Relaxed structures from a DFT study of one triplet O2 molecule in amorphous HfSiO4

They can include metastable forms, forms that only their symmetry keeps from distorting, and reference structures, such as a clean host or a free molecule. Many lattices were held, and may come from another functional. Learned potentials proposed many of the starting structures, and made any amorphous part.

A cell of the film with one added O2 (18 Hf, 74 O and 18 Si atoms, net moment 2 μB), relaxed in r2SCAN+rVV10:
110
Lattice="11.2157 -0.1662 -0.1465 -0.1664 11.2739 -0.4924 -0.1392 -0.4889 11.7162" pbc="T T T"
O 2.495 9.453 -0.382
O -0.045 6.46 -0.095
O 6.943 9.049 -0.125
Si 8.018 10.335 -0.135
O 8.455 6.795 0.008
Si 9.179 3.076 0.057
Si 2.212 2.183 0.267
O 1.096 3.328 0.338
O 5.719 5.069 0.322
Hf 6.083 7.202 0.324
O 7.63 3.477 0.381
O 9.531 10.204 0.374
Hf 0.136 4.859 1.043
O 7.495 0.293 1.101
O 4.567 8.022 1.123
O 0.922 8.385 1.107
O 9.894 2.986 1.534
Hf 2.907 9.038 1.544
Si 8.671 6.791 1.618
Hf 10.742 9.44 1.695
Hf 5.72 0.681 1.829
O 2.575 1.828 1.83
O 3.779 10.89 1.769
O 5.683 2.587 1.956
O 1.533 5.708 2.122
O 7.132 6.421 2.067
O 9.722 5.631 2.174
O 9.287 8.127 2.227
O 1.325 10.705 2.164
Hf 6.259 4.394 2.357
Si 2.687 0.555 2.786
O 2.613 8.002 3.208
Si 1.783 6.654 3.403
O 4.749 4.785 3.46
Hf 9.777 2.549 3.57
O 10.477 9.929 3.594
O 5.967 0.302 3.769
O 7.674 4.062 3.8
Si 10.251 5.748 3.8
O 0.247 7.061 3.909
O 8.329 1.303 4.028
O -0.022 1.514 3.989
O 10.757 4.263 4.005
O 2.767 0.811 4.353
O 2.48 5.75 4.542
O 9.252 6.54 4.742
Si 6.957 0.959 4.837
Si 4.013 5.331 4.785
Hf 10.061 8.431 4.931
Hf 1.01 0.127 5.025
O 8.211 9.029 5.131
O 4.889 6.638 5.185
O 1.018 9.476 5.338
Si 7.412 3.721 5.397
O 6.472 2.404 5.456
O 5.568 9.134 5.755
O 8.951 3.362 5.925
O 3.951 4.238 5.972
Si 7.072 9.721 6.015
O 7.15 0.017 6.152
O 9.622 0.849 6.212
Si 4.868 7.794 6.283
O 10.157 -0.239 6.395
O 6.84 4.846 6.379
O 1.234 1.088 6.694
O 0.672 6.757 6.711
O 3.38 7.934 6.911
O 10.391 8.628 6.956
Hf 1.404 8.628 7.055
O -0.014 4.165 7.283
Si 9.641 3.611 7.409
Si 3.588 4.211 7.541
O 5.745 7.313 7.608
O 7.452 9.426 7.597
Si 0.745 5.536 7.739
O 2.393 5.325 7.913
O 3.161 2.801 8.068
O 1.75 10.419 8.062
O 8.939 4.886 8.164
Hf 6.811 5.568 8.217
O 9.384 2.283 8.309
Hf 1.979 1.247 8.448
O 4.755 5.006 8.372
Hf 9.4 9.12 8.608
O 10.156 -0.291 9.022
Hf 3.711 6.869 9.036
O 8.029 7.158 8.996
O 1.954 8.121 9.024
O 0.177 5.903 9.211
O 3.867 0.588 9.32
Hf 6.442 8.559 9.314
O 4.481 8.933 9.335
Si 10.16 1.285 9.366
O 0.462 1.984 9.463
Hf 2.838 10.108 9.771
O 7.164 4.484 9.887
O 10.371 7.919 9.919
O 7.893 9.914 9.945
Hf 9.501 5.83 10.035
O 5.615 6.737 10.046
O 5.735 2.339 10.295
Si 4.484 1.367 10.608
O 2.78 6.29 10.618
O 9.334 1.354 10.795
Hf 1.068 7.347 10.769
Si 6.415 3.615 10.999
O 9.673 3.901 11.068
O 1.837 0.318 11.152
O 3.386 2.366 11.276
O 4.738 0.076 11.583

A cell of the film with one added O2 (18 Hf, 74 O and 18 Si atoms, net moment 2 μB), relaxed in r2SCAN+rVV10:
110
Lattice="11.5174 -0.1137 0.3405 -0.1137 11.4599 0.1998 0.3405 0.1998 11.2879" pbc="T T T"
O 4.529 -0.011 1.016
O 0.678 8.416 0.963
Hf 1.223 1.518 1.291
O 8.555 2.224 1.332
O 9.615 9.005 1.26
O 8.209 11.249 1.268
O 0.956 3.487 1.378
O 11.12 0.356 1.492
Si 8.489 3.89 1.51
Si 10.699 7.778 1.46
O 3.923 3.162 1.789
O 10.002 4.265 1.914
O 7.487 6.983 1.952
O 3.384 9.235 2.088
O 4.982 2.73 2.228
O 2.5 6.277 2.166
Hf 7.684 9.201 2.194
Si 4.429 10.387 2.437
Hf 1.88 8.148 2.485
O 5.88 9.745 2.615
Hf 9.617 0.583 2.701
Si 11.286 3.704 2.745
O 7.494 4.158 2.767
O 2.099 0.973 2.916
O 10.543 7.081 2.917
O 4.983 6.27 3.232
Si 3.418 5.92 3.437
O 10.952 2.253 3.46
Hf 6.896 6.223 3.731
O 8.202 10.68 3.724
O 0.963 9.356 3.764
O 11.475 4.832 3.889
O 4.088 11.124 3.855
O 7.797 8.171 4.072
Si 2.986 0.612 4.197
O 8.686 1.662 4.226
O 3.02 4.591 4.226
Si 10.408 6.043 4.187
O 8.867 5.539 4.377
O 2.879 7.235 4.395
O 10.827 11.313 4.654
Hf 7.884 3.55 4.803
O 6.278 4.701 4.913
Si 0.461 10.358 4.879
Hf 7.308 0.215 5.04
O 3.627 1.867 4.951
O 6.536 2.084 5.337
O 1.786 11.268 5.435
O 10.923 6.756 5.513
Hf 10.594 1.572 5.625
Si 7.588 8.329 5.683
O 0.883 2.332 5.798
O 9.765 3.471 5.847
O 3.948 9.096 5.833
Hf 2.526 3.6 5.873
O 6.712 6.989 5.891
Si 3.183 7.667 5.931
O 6.559 9.595 5.989
O 8.696 0.185 6.355
O 5.239 11.48 6.357
O 11.357 9.411 6.476
O 4.499 3.931 6.609
O 8.84 8.6 6.617
Hf 4.994 1.978 6.731
O 1.773 7.698 6.731
Si 5.057 9.908 6.673
Hf 5.839 5.381 6.849
O 4.066 6.622 6.826
O 7.745 4.322 6.891
O 1.809 4.937 7.048
O 11.076 0.322 7.197
Si 9.305 4.127 7.306
Hf 11.289 7.436 7.306
O 3.067 2.006 7.395
Hf 1.489 0.845 7.484
Hf 9.664 10.23 7.618
O 9.917 5.508 7.906
O 6.289 2.291 8.201
O 9.728 2.862 8.246
O 4.793 9.681 8.232
Hf 2.422 6.282 8.419
O 2.283 10.667 8.372
O 6.002 5.505 8.818
O 0.438 6.555 8.772
O 10.494 8.639 8.771
O 0.575 1.936 8.855
O 2.912 8.096 9.13
Si 3.338 9.627 9.077
O 8.798 10.444 9.369
Si 10.682 2.497 9.547
O 3.49 5.183 9.644
O 4.887 0.962 9.795
Si 5.985 2.141 9.77
O 8.593 7.066 9.867
Hf 10.275 5.757 9.993
Si 5.038 5.042 10.059
O 10.822 3.904 10.334
O 9.841 1.413 10.404
O 5.411 3.498 10.428
Hf 9.311 8.92 10.464
O 3.654 10.165 10.573
O 7.236 1.659 10.673
Si 4.018 0.202 10.916
O 2.657 1.024 11.138
O 5.487 5.998 11.297
Si 8.595 1.292 11.399
Hf 7.28 6.749 11.382
O 8.451 4.976 11.485
O 10.619 7.09 11.465
O 7.534 8.836 11.453

A cell of the film with one added O2 (18 Hf, 74 O and 18 Si atoms, net moment 2 μB), relaxed in r2SCAN+rVV10:
110
Lattice="11.5174 -0.1137 0.3405 -0.1137 11.4599 0.1998 0.3405 0.1998 11.2879" pbc="T T T"
O 4.536 0.023 1.008
O 0.652 8.358 1.005
O 8.209 11.247 1.243
Hf 1.203 1.537 1.305
O 8.547 2.224 1.327
O 9.592 8.978 1.306
O 0.945 3.504 1.38
O 11.114 0.355 1.499
Si 8.47 3.892 1.507
Si 10.662 7.745 1.488
O 9.981 4.264 1.925
O 7.471 6.976 1.94
O 3.345 9.285 2.063
O 2.5 6.276 2.164
Hf 7.664 9.195 2.18
Si 4.418 10.41 2.423
Hf 1.888 8.147 2.499
O 5.854 9.738 2.591
Hf 9.594 0.58 2.693
Si 11.269 3.705 2.748
O 7.467 4.152 2.76
O 2.121 1.017 2.911
O 10.494 7.051 2.936
O 4.973 6.275 3.229
O 10.95 2.244 3.45
Si 3.413 5.912 3.434
Hf 6.881 6.218 3.719
O 8.171 10.689 3.711
O 0.953 9.357 3.759
O 4.093 11.141 3.85
O 11.46 4.819 3.903
O 7.765 8.168 4.049
Si 2.99 0.629 4.195
O 8.667 1.671 4.207
O 3.015 4.578 4.21
Si 10.386 6.023 4.202
O 8.844 5.526 4.388
O 2.877 7.232 4.396
O 10.813 11.311 4.646
Hf 7.868 3.554 4.803
O 6.263 4.705 4.914
Si 0.451 10.361 4.872
Hf 7.289 0.228 5.034
O 3.628 1.872 4.969
O 6.526 2.093 5.36
O 1.777 11.279 5.415
O 10.912 6.741 5.518
Hf 10.578 1.57 5.62
Si 7.561 8.338 5.655
O 0.873 2.336 5.797
O 9.755 3.469 5.836
O 3.936 9.11 5.828
Hf 2.517 3.614 5.874
O 6.692 6.999 5.885
Si 3.183 7.675 5.931
O 6.54 9.611 5.959
O 8.693 0.204 6.333
O 5.229 11.494 6.38
O 11.358 9.408 6.47
O 4.487 3.947 6.606
O 8.826 8.619 6.56
O 1.775 7.711 6.732
Si 5.051 9.917 6.668
Hf 4.98 1.993 6.755
O 4.066 6.637 6.832
O 7.744 4.336 6.888
Hf 5.837 5.387 6.851
O 1.804 4.962 7.039
O 11.067 0.316 7.184
Si 9.304 4.133 7.295
Hf 11.291 7.425 7.3
O 3.048 2.04 7.402
Hf 1.482 0.859 7.454
Hf 9.643 10.219 7.582
O 9.925 5.508 7.898
O 6.273 2.356 8.219
O 9.729 2.864 8.228
O 4.819 9.661 8.228
O 2.332 10.694 8.317
Hf 2.42 6.304 8.42
O 10.444 8.61 8.723
O 0.564 1.927 8.846
O 5.995 5.505 8.823
O 0.438 6.568 8.777
O 2.898 8.126 9.133
Si 3.359 9.647 9.058
O 8.714 10.409 9.302
Si 10.675 2.502 9.534
O 3.482 5.204 9.646
O 4.868 1.006 9.783
Si 5.97 2.185 9.786
O 8.601 7.077 9.863
Hf 10.269 5.766 9.991
Si 5.027 5.066 10.069
O 10.816 3.907 10.323
O 9.817 1.426 10.384
Hf 9.315 8.957 10.443
O 5.392 3.527 10.476
O 11.213 10.519 10.508
O 3.657 10.205 10.553
O 0.826 10.463 10.615
O 7.218 1.677 10.677
Si 4.017 0.238 10.912
O 2.654 1.052 11.154
O 5.473 6.047 11.286
Si 8.581 1.302 11.39
Hf 7.282 6.764 11.364
O 7.54 8.845 11.443
O 8.441 4.976 11.478
O 10.611 7.077 11.475

A cell of the film with one added O2 (18 Hf, 74 O and 18 Si atoms, net moment 2 μB), relaxed in r2SCAN+rVV10:
110
Lattice="11.5174 -0.1137 0.3405 -0.1137 11.4599 0.1998 0.3405 0.1998 11.2879" pbc="T T T"
O 0.654 8.377 0.95
Hf 1.219 1.514 1.245
O 4.553 11.347 1.218
O 8.529 2.214 1.319
O 9.61 8.986 1.263
O 8.16 11.235 1.276
O 11.066 0.452 1.456
Si 8.493 3.876 1.512
Si 10.676 7.741 1.458
O 1.007 3.481 1.6
O 10.009 4.222 1.941
O 7.494 6.97 1.961
O 2.475 6.255 2.133
O 3.367 9.209 2.066
Hf 7.678 9.179 2.211
Hf 1.86 8.127 2.466
Si 4.442 10.317 2.465
Hf 9.582 0.576 2.705
O 7.463 4.146 2.741
O 5.862 9.632 2.725
Si 11.26 3.681 2.847
O 2.034 0.962 2.903
O 10.517 7.046 2.917
O 4.95 6.263 3.211
Si 3.388 5.893 3.406
O 10.856 2.243 3.539
Hf 6.859 6.211 3.723
O 0.933 9.338 3.742
O 8.187 10.647 3.719
O 4.041 11.1 3.838
O 11.415 4.822 3.98
O 7.831 8.131 4.082
Si 2.942 0.599 4.165
O 8.591 1.638 4.186
O 2.994 4.569 4.203
Si 10.345 6.039 4.207
O 8.812 5.511 4.377
O 2.831 7.209 4.361
O 10.779 11.291 4.623
Hf 7.83 3.528 4.783
Si 0.412 10.341 4.849
O 3.6 1.855 4.901
O 6.224 4.683 4.891
Hf 7.259 0.191 5.01
O 6.486 2.063 5.329
O 1.741 11.251 5.417
O 10.82 6.775 5.533
Hf 10.54 1.559 5.615
Si 7.569 8.297 5.681
O 0.829 2.312 5.772
O 9.693 3.439 5.845
Hf 2.483 3.562 5.837
O 3.901 9.075 5.787
O 6.668 6.97 5.872
Si 3.135 7.647 5.892
O 6.531 9.568 5.935
O 8.64 0.172 6.333
O 5.198 11.448 6.326
O 11.308 9.398 6.45
O 4.452 3.899 6.613
Si 5.031 9.87 6.617
Hf 4.957 1.948 6.707
O 1.72 7.666 6.69
O 8.79 8.565 6.659
Hf 5.789 5.359 6.825
O 4.016 6.604 6.79
O 7.672 4.277 6.877
O 1.794 4.87 7.065
O 11.032 0.28 7.158
O 3.012 1.934 7.307
Si 9.227 4.083 7.309
Hf 11.234 7.454 7.307
Hf 1.452 0.763 7.429
Hf 9.602 10.225 7.611
O 9.838 5.453 7.927
O 6.201 2.246 8.221
O 9.653 2.803 8.229
O 4.808 9.608 8.172
Hf 2.379 6.286 8.375
O 2.324 10.663 8.389
O 0.386 6.539 8.742
O 0.491 1.829 8.797
O 6.037 5.515 8.787
O 10.502 8.689 8.778
Si 3.377 9.592 9.05
O 2.862 8.093 9.08
O 8.735 10.427 9.36
Si 10.624 2.432 9.515
O 2.758 2.906 9.633
O 3.535 5.306 9.612
Si 5.921 2.15 9.799
O 4.785 1.011 9.88
O 8.602 7.079 9.857
Si 5.07 5.098 10.033
Hf 10.244 5.709 9.993
O 10.81 3.844 10.289
O 9.776 1.371 10.39
O 5.389 3.544 10.428
Hf 9.309 8.93 10.462
O 3.825 10.054 10.533
O 2.082 3.196 10.608
O 7.181 1.661 10.687
Si 3.959 11.525 11.171
O 2.634 0.662 11.304
O 5.511 6.043 11.275
Si 8.543 1.278 11.403
Hf 7.309 6.759 11.384
O 8.486 4.973 11.478
O 10.596 7.048 11.468
O 7.533 8.834 11.467

A cell of the film with one added O2 (18 Hf, 74 O and 18 Si atoms, net moment 2 μB), relaxed in r2SCAN+rVV10:
110
Lattice="11.5174 -0.1137 0.3405 -0.1137 11.4599 0.1998 0.3405 0.1998 11.2879" pbc="T T T"
O 4.534 0.074 1.01
O 0.677 8.44 1.014
O 8.23 11.288 1.248
Hf 1.219 1.573 1.315
O 8.562 2.258 1.333
O 9.606 9.029 1.313
O 0.961 3.54 1.382
O 11.139 0.372 1.527
Si 8.486 3.925 1.513
Si 10.693 7.81 1.482
O 9.996 4.299 1.931
O 7.483 7.014 1.934
O 3.365 9.329 2.074
O 2.511 6.321 2.163
Hf 7.676 9.235 2.169
Si 4.433 10.46 2.423
Hf 1.907 8.193 2.504
O 5.87 9.791 2.571
Hf 9.604 0.612 2.699
Si 11.287 3.74 2.75
O 7.485 4.183 2.768
O 2.144 1.052 2.914
O 10.521 7.077 2.909
O 4.99 6.303 3.216
Si 3.43 5.949 3.427
O 10.972 2.276 3.45
Hf 6.897 6.253 3.714
O 8.179 10.728 3.716
O 0.979 9.385 3.783
O 11.476 4.851 3.908
O 4.119 11.187 3.855
O 7.765 8.208 4.031
Si 3.013 0.672 4.2
O 8.697 1.705 4.224
O 3.029 4.614 4.199
Si 10.404 6.063 4.186
O 8.865 5.564 4.382
O 2.906 7.267 4.397
O 10.831 11.336 4.657
Hf 7.89 3.594 4.809
O 6.284 4.744 4.917
Si 0.476 10.396 4.889
Hf 7.307 0.266 5.046
O 3.648 1.92 4.967
O 6.547 2.135 5.356
O 1.799 11.324 5.421
O 10.926 6.799 5.492
Hf 10.603 1.603 5.613
Si 7.557 8.392 5.635
O 0.895 2.378 5.786
O 3.937 9.163 5.827
O 9.771 3.494 5.86
Hf 2.532 3.663 5.869
O 6.705 7.044 5.873
Si 3.204 7.718 5.929
O 6.527 9.656 5.938
O 5.353 0.085 6.189
O 8.7 0.229 6.354
O 8.818 8.7 6.528
O 11.387 9.446 6.494
O 4.5 4 6.603
Hf 4.998 2.045 6.747
O 1.801 7.754 6.734
Si 5.051 9.967 6.667
Hf 5.856 5.435 6.849
O 4.093 6.689 6.835
O 7.762 4.395 6.888
O 1.818 5.024 7.021
O 11.088 0.359 7.183
Si 9.314 4.176 7.307
Hf 11.321 7.432 7.288
O 3.069 2.089 7.399
Hf 1.5 0.915 7.454
Hf 9.676 10.248 7.581
O 9.966 5.549 7.885
O 6.291 2.396 8.212
O 4.828 9.707 8.229
O 9.691 2.929 8.282
O 2.345 10.739 8.31
Hf 2.45 6.345 8.419
O 10.379 8.554 8.67
O 0.584 2.046 8.797
O 6.011 5.538 8.823
O 0.473 6.603 8.784
O 2.917 8.167 9.139
Si 3.365 9.693 9.059
O 8.885 10.495 9.365
Si 10.691 2.572 9.545
O 3.5 5.223 9.637
O 4.902 1.034 9.787
Si 6.003 2.215 9.78
O 8.6 7.083 9.866
Hf 10.294 5.819 9.98
Si 5.045 5.089 10.066
O 10.837 3.97 10.345
O 0.452 11.121 10.345
O 9.89 1.469 10.42
O 5.423 3.553 10.476
Hf 9.352 8.951 10.451
O 11.653 9.834 10.506
O 7.272 1.71 10.646
O 3.639 10.257 10.556
Si 4.023 0.289 10.91
O 2.668 1.121 11.146
O 5.478 6.071 11.287
Si 8.621 1.337 11.386
Hf 7.287 6.787 11.366
O 7.567 8.877 11.427
O 8.449 5.009 11.489
O 10.634 7.159 11.451

A cell of the film with one added O2 (18 Hf, 74 O and 18 Si atoms, net moment 2 μB), relaxed in r2SCAN+rVV10:
110
Lattice="11.6699 0.1349 -0.0654 0.1347 11.7919 0.1123 -0.0658 0.1134 11.0228" pbc="T T T"
O 2.795 10.65 0.124
Si 9.685 0.123 0.234
O 2.834 3.021 0.346
O 7.575 3.048 0.293
O 3.22 7.392 0.332
O 1.936 11.512 0.255
Hf 6.396 11.013 0.483
Hf 5.73 2.359 0.671
O 1.705 5.279 0.774
O 10.325 10.444 0.765
Hf 9.267 8.799 1.046
Hf 10.206 3.206 1.164
O 9.805 1.259 1.35
O 9.958 5.207 1.308
O 0.456 3.052 1.484
Si 1.875 3.804 1.456
Si 6.712 6.173 1.477
O 5.191 9.63 1.486
O 7.766 7.418 1.719
O 7.759 9.99 1.806
O 4.971 3.686 1.901
O 6.151 0.861 2.036
Hf 3.834 8.271 1.978
O 5.449 6.958 2.137
O 10.481 7.739 2.147
O 7.193 4.957 2.434
Si 10.422 6.177 2.497
O 2.193 9.006 2.76
O 2.618 3.857 2.889
O 9.249 3.262 3.041
Hf 6.623 8.723 2.957
O 0.172 5.556 3.178
Si 4.211 3.846 3.337
Si 8.316 4.562 3.484
O 9.285 5.877 3.72
Hf 5.654 0.851 3.987
O 4.758 8.345 3.954
Si 2.116 9.994 4.025
O 3.402 10.977 4.01
O 4.63 2.504 4.144
O 4.588 5.149 4.218
O 0.567 10.413 4.231
O 6.265 10.53 4.183
O 8.041 8.711 4.377
O 7.496 0.93 4.718
Si 0.534 6 4.698
O 1.863 6.923 4.714
O 7.762 3.813 4.815
O 9.995 11.864 4.849
Hf 9.231 2.14 4.943
O 11.132 2.628 5.041
O 11.023 7.058 5.195
Hf 8.228 10.66 5.162
Si 11.119 10.73 5.337
O 7.308 6.319 5.367
Hf 4.653 9.927 5.419
O 0.925 4.694 5.54
Hf 5.29 6.463 5.545
O 2.622 9.218 5.486
O 9.991 9.552 5.62
Hf 9.152 7.397 5.695
O 4.795 0.207 5.768
Si 0.479 3.262 6.101
Si 2.347 7.675 6.058
O 5.836 8.444 6.197
O 1.801 2.319 6.344
O 3.677 7.016 6.597
Hf 7.783 4.689 6.722
O 0.27 10.85 6.744
O 8.986 2.967 6.76
O 9.29 5.812 6.886
O 7.528 10.635 6.961
O 5.765 5.24 7.158
O 1.275 7.803 7.218
Si 4.696 0.151 7.409
O 9.651 0.574 7.502
O 11.482 3.595 7.499
O 4.719 10.283 7.579
O 8.237 8.183 7.676
Si 2.037 1.758 7.842
O 3.266 0.716 7.899
O 6.01 0.778 8.052
Hf 6.311 8.984 8.084
O 10.7 7.816 8.32
O 0.653 1.099 8.43
Hf 10.278 2.307 8.36
Hf 11.393 11.205 8.555
Si 0.6 7.977 8.657
Hf 7.968 11.834 8.653
O 2.495 3.03 8.758
Si 9.357 8.56 8.809
O 9.566 10.187 8.832
O 7.486 4.554 8.91
O 8.159 2.051 8.965
O 5.547 7.445 8.98
Hf 5.602 5.522 9.223
O 0.73 9.472 9.241
O 6.707 10.278 9.642
O 1.189 6.869 9.671
O 3.362 5.333 9.818
O 10.475 0.726 9.942
Si 8.126 3.391 9.853
O 4.954 3.487 9.901
Si 3.338 3.645 9.947
O 9.769 3.531 10.098
O 8.942 8.123 10.297
Si 2.308 6.342 10.677
O 5.102 0.811 10.752
O 8.184 11.908 10.834
O 6.372 5.785 11.027

A cell of the film with one added O2 (18 Hf, 74 O and 18 Si atoms, net moment 2 μB), relaxed in r2SCAN+rVV10:
110
Lattice="11.6699 0.1349 -0.0654 0.1347 11.7919 0.1123 -0.0658 0.1134 11.0228" pbc="T T T"
Si 9.662 0.124 0.232
O 2.858 3.02 0.347
O 7.528 3.021 0.274
O 3.21 7.356 0.365
Hf 6.374 10.997 0.485
Hf 5.692 2.339 0.675
O 1.663 5.254 0.72
O 10.309 10.448 0.765
Hf 9.271 8.794 1.04
Hf 10.212 3.201 1.149
O 9.793 1.262 1.343
O 9.99 5.205 1.29
Si 1.869 3.8 1.435
O 0.464 3.025 1.468
Si 6.734 6.166 1.48
O 5.171 9.602 1.493
O 7.781 7.414 1.722
O 7.744 9.978 1.798
O 4.984 3.704 1.901
O 6.136 0.835 2.034
Hf 3.837 8.235 2.001
O 10.506 7.741 2.126
O 5.471 6.935 2.164
O 7.227 4.942 2.413
Si 10.453 6.179 2.475
O 2.227 9.074 2.738
O 2.613 3.899 2.864
O 9.274 3.263 3.03
Hf 6.636 8.714 2.959
O 0.2 5.562 3.165
Si 4.2 3.829 3.324
Si 8.348 4.568 3.471
O 9.318 5.882 3.7
Hf 5.602 0.791 3.974
O 4.759 8.303 3.983
Si 2.147 10.069 4
O 3.463 11.016 4.006
O 4.549 2.432 4.069
O 0.594 10.487 4.209
O 6.259 10.497 4.189
O 4.602 5.087 4.265
O 8.073 8.72 4.354
O 7.466 0.92 4.697
Si 0.553 5.995 4.691
O 1.883 6.924 4.7
O 7.788 3.825 4.798
O 9.987 11.874 4.832
Hf 9.212 2.14 4.939
O 11.116 2.628 5.051
O 11.043 7.056 5.189
Hf 8.227 10.665 5.165
O 7.321 6.326 5.292
Si 11.13 10.757 5.313
O 0.933 4.685 5.534
Hf 5.309 6.516 5.484
O 2.609 9.262 5.453
Hf 4.663 9.89 5.453
O 10.013 9.564 5.596
Hf 9.169 7.4 5.67
O 4.813 0.163 5.814
Si 2.351 7.716 6.026
Si 0.468 3.259 6.106
O 5.917 8.463 6.19
O 1.784 2.306 6.355
O 5.871 2.833 6.544
O 3.715 7.123 6.553
Hf 7.763 4.709 6.702
O 0.273 10.873 6.727
O 4.691 3.022 6.809
O 8.969 2.974 6.756
O 9.281 5.816 6.862
O 7.535 10.635 6.967
O 5.812 5.434 7.181
O 1.288 7.821 7.194
O 9.64 0.571 7.485
O 11.47 3.6 7.502
O 4.687 10.218 7.605
Si 4.801 11.876 7.565
O 8.242 8.168 7.683
O 3.23 0.669 7.905
Si 2.02 1.737 7.851
O 5.968 0.682 8.14
Hf 6.317 8.958 8.109
Hf 10.249 2.309 8.345
O 10.716 7.825 8.296
O 0.632 1.1 8.445
Hf 11.381 11.21 8.537
Si 0.615 7.997 8.633
Hf 7.967 11.808 8.665
O 2.493 3.007 8.764
Si 9.37 8.549 8.805
O 9.564 10.178 8.834
O 8.126 2.033 8.943
O 7.456 4.536 8.891
O 5.504 7.484 9.058
Hf 5.6 5.555 9.238
O 0.738 9.49 9.221
O 1.211 6.891 9.644
O 6.724 10.237 9.665
Si 8.086 3.369 9.839
O 3.361 5.329 9.804
O 10.439 0.719 9.928
O 4.959 3.49 9.888
Si 3.343 3.641 9.937
O 9.729 3.517 10.09
O 8.975 8.103 10.296
Si 2.299 6.333 10.661
O 5.051 0.784 10.772
O 8.158 11.909 10.844
O 6.4 5.796 11.025

A cell of the film with one added O2 (18 Hf, 74 O and 18 Si atoms, net moment 2 μB), relaxed in r2SCAN+rVV10:
110
Lattice="11.6699 0.1349 -0.0654 0.1347 11.7919 0.1123 -0.0658 0.1134 11.0228" pbc="T T T"
O 3.22 7.404 0.293
O 7.434 3.006 0.391
Si 9.829 11.819 0.37
O 3.136 3.068 0.531
Hf 6.397 11.092 0.479
O 1.708 5.238 0.658
O 10.26 10.322 0.774
Hf 5.603 2.434 0.932
Hf 9.179 8.66 1.036
Hf 10.351 3.102 1.314
O 9.866 1.168 1.374
O 10.005 5.079 1.396
O 5.162 9.694 1.401
O 0.632 3.025 1.527
Si 1.994 3.87 1.478
O 5.1 4.574 1.626
Si 6.537 5.96 1.589
O 7.715 9.925 1.73
O 7.7 7.295 1.841
Hf 3.839 8.322 1.923
O 6.379 0.769 1.992
O 10.485 7.651 2.09
O 5.396 6.993 2.19
Si 10.462 6.119 2.526
O 7.284 4.854 2.562
O 2.168 8.931 2.742
O 2.786 4.137 2.865
Hf 6.62 8.695 2.916
O 4.964 2.62 3.131
Si 4.414 4.202 3.073
O 9.379 3.18 3.187
O 0.232 5.526 3.202
O 0.927 0.935 3.325
Si 8.434 4.494 3.586
O 1.875 1.605 3.713
O 9.367 5.836 3.793
Hf 5.839 0.918 3.912
O 4.749 8.515 3.869
O 3.262 10.946 4.045
Si 2.069 9.853 4.051
O 6.296 10.643 4.144
O 4.798 5.1 4.336
O 0.502 10.168 4.272
O 8.03 8.744 4.373
Si 0.551 6.049 4.71
O 1.949 6.857 4.73
O 7.58 0.981 4.763
O 10.044 11.833 4.872
O 7.895 3.803 4.958
O 11.071 7.204 5.09
Hf 9.333 2.112 5.165
Hf 8.253 10.663 5.153
O 11.204 2.643 5.278
Hf 4.64 10.03 5.308
Si 11.122 10.666 5.379
O 7.377 6.343 5.471
O 2.677 9.132 5.499
O 4.775 0.446 5.625
O 0.795 4.81 5.693
Hf 5.374 6.431 5.724
Hf 9.198 7.428 5.678
O 9.958 9.545 5.718
Si 2.399 7.605 6.093
O 5.743 8.464 6.162
Si 0.486 3.38 6.321
O 1.875 2.534 6.524
O 3.674 6.889 6.686
O 0.306 10.86 6.743
Hf 7.923 4.74 6.848
O 9.067 3.026 6.939
O 9.437 5.873 6.895
O 7.532 10.672 6.935
O 1.261 7.793 7.185
Si 4.739 0.289 7.281
O 5.876 5.204 7.256
O 4.77 10.426 7.42
O 9.675 0.641 7.498
O 8.218 8.217 7.639
O 11.517 3.659 7.736
O 3.327 0.802 7.865
O 6.057 0.89 7.944
Si 2.075 1.805 7.954
Hf 6.297 9.052 8.028
O 10.696 7.849 8.329
O 0.692 1.085 8.462
Hf 10.308 2.31 8.515
Si 0.607 7.98 8.632
Hf 11.411 11.195 8.55
Hf 7.961 11.87 8.648
Si 9.335 8.583 8.781
O 9.564 10.209 8.803
O 5.583 7.484 8.924
O 2.5 2.965 9.018
O 7.593 4.552 9.015
O 8.184 2.039 9.07
O 0.761 9.473 9.222
Hf 5.71 5.566 9.32
O 1.221 6.857 9.61
O 6.642 10.385 9.571
O 3.441 5.342 9.82
O 10.519 0.653 9.982
Si 8.102 3.351 10.006
O 5.078 3.537 9.968
Si 3.476 3.668 10.036
O 8.864 8.117 10.241
O 9.753 3.435 10.303
Si 2.341 6.346 10.617
O 8.208 11.871 10.819
O 5.069 0.964 10.878
O 6.565 5.908 11.027
